Relaxed surfaces of ScPd2Zr2 (I4/mmm)

Miller indices refer to the conventional cell with roughly a = 3.3 Å, c = 17.9 Å. A slab's termination, or an adsorbate's site, needn't be the most stable one. Unless it was free, the lattice is the bulk crystal's, which may come from another functional.

A (107) slab (24 Pd, 12 Sc and 24 Zr atoms), relaxed in r2SCAN:
60
Lattice="3.2759 0 0 0 29.1071 0 0 0 27.1057" pbc="T T F"
Sc 0 0.485 7.659
Pd 0 17.222 7.874
Zr 1.638 19.419 8.101
Pd 1.638 2.546 8.257
Zr 0 4.838 8.373
Zr 0 21.965 8.76
Zr 1.638 7.439 8.986
Sc 0 26.516 9.327
Pd 1.638 24.213 9.418
Sc 1.638 11.917 9.572
Pd 1.638 28.712 9.587
Pd 0 9.682 9.678
Pd 0 14.157 10.031
Zr 1.638 16.511 9.954
Zr 0 2.165 10.451
Zr 0 19.152 10.646
Zr 1.638 4.761 10.949
Pd 1.638 21.485 10.963
Pd 0 7.075 11.248
Sc 0 23.927 11.507
Pd 1.638 26.375 11.605
Sc 1.638 9.417 11.805
Pd 0 11.696 11.975
Zr 1.638 14.028 12.227
Zr 0 28.716 12.194
Zr 0 16.639 12.659
Pd 1.638 19.101 13.018
Zr 1.638 2.163 13.112
Pd 0 4.547 13.246
Sc 0 21.351 13.386
Sc 1.638 6.825 13.719
Pd 1.638 23.629 13.86
Zr 0 26.013 13.993
Pd 0 9.075 14.087
Zr 1.638 11.537 14.447
Zr 0 14.147 14.879
Zr 1.638 28.567 14.911
Pd 1.638 16.479 15.131
Sc 0 18.758 15.301
Pd 0 1.8 15.5
Sc 1.638 4.248 15.598
Pd 1.638 21.101 15.857
Pd 0 6.691 16.143
Zr 0 23.414 16.157
Zr 1.638 9.024 16.46
Zr 1.638 26.011 16.655
Pd 1.638 14.018 17.074
Zr 0 11.664 17.152
Pd 1.638 18.493 17.428
Sc 0 16.258 17.534
Pd 0 28.571 17.518
Pd 0 3.962 17.687
Sc 1.638 1.659 17.779
Zr 0 20.736 18.119
Zr 1.638 6.211 18.346
Zr 1.638 23.338 18.733
Pd 0 25.63 18.848
Zr 0 8.756 19.004
Pd 1.638 10.953 19.232
Sc 1.638 27.691 19.447
